Relaxed structures from a DFT study of a free-standing (100) film of 8 cation layers cut from polar orthorhombic (Pca21) Hf0.5Zr0.5O2; polar axis c, Hf and Zr in alternate planes, in-plane lattice relaxed, with areas as cut, bare, faces named by its polarization as cut

They can include metastable forms, forms that only their symmetry keeps from distorting, and reference structures, such as a clean host or a free molecule. Many lattices were held, and may come from another functional. Learned potentials proposed many of the starting structures, and made any amorphous part.

A film (8 Hf, 32 O and 8 Zr atoms), relaxed in r2SCAN+rVV10 with the lattice free:
48
Lattice="5.0917 0.3202 0 0.3216 5.0912 0 0 0 34.1" pbc="T T F"
O 2.629 2.654 7.008
O 5.295 5.363 7.004
Zr 1.418 3.852 8.016
Hf 3.805 1.466 8.077
O 5.177 2.804 8.869
O 2.755 5.219 8.887
O 5.316 5.397 9.636
O 2.653 2.662 9.655
Hf 1.243 1.29 10.487
Zr 3.959 4.01 10.528
O 2.801 0.504 11.529
O 0.491 2.889 11.478
O 0.271 0.356 12.22
O 3.051 3.067 12.267
Zr 1.402 3.838 13.222
Hf 3.776 1.44 13.261
O 5.168 2.803 14.159
O 2.752 5.212 14.187
O 5.297 5.373 14.743
O 2.622 2.641 14.771
Hf 1.227 1.277 15.669
Zr 3.945 3.996 15.706
O 2.815 0.519 16.724
O 0.513 2.911 16.671
O 0.27 0.36 17.376
O 3.06 3.069 17.428
Hf 3.774 1.437 18.431
Zr 1.402 3.836 18.393
O 5.171 2.802 19.328
O 2.753 5.212 19.357
O 2.625 2.642 19.94
O 5.3 5.373 19.913
Hf 1.233 1.28 20.839
Zr 3.951 3.998 20.877
O 0.509 2.907 21.832
O 2.82 0.516 21.88
O 0.259 0.343 22.57
O 3.041 3.049 22.621
Hf 3.793 1.45 23.612
Zr 1.417 3.85 23.571
O 5.203 2.823 24.444
O 2.774 5.236 24.464
O 2.635 2.644 25.23
O 5.306 5.379 25.212
Hf 1.264 1.306 26.022
Zr 3.968 4.012 26.084
O 5.18 2.814 27.091
O 2.754 5.204 27.096
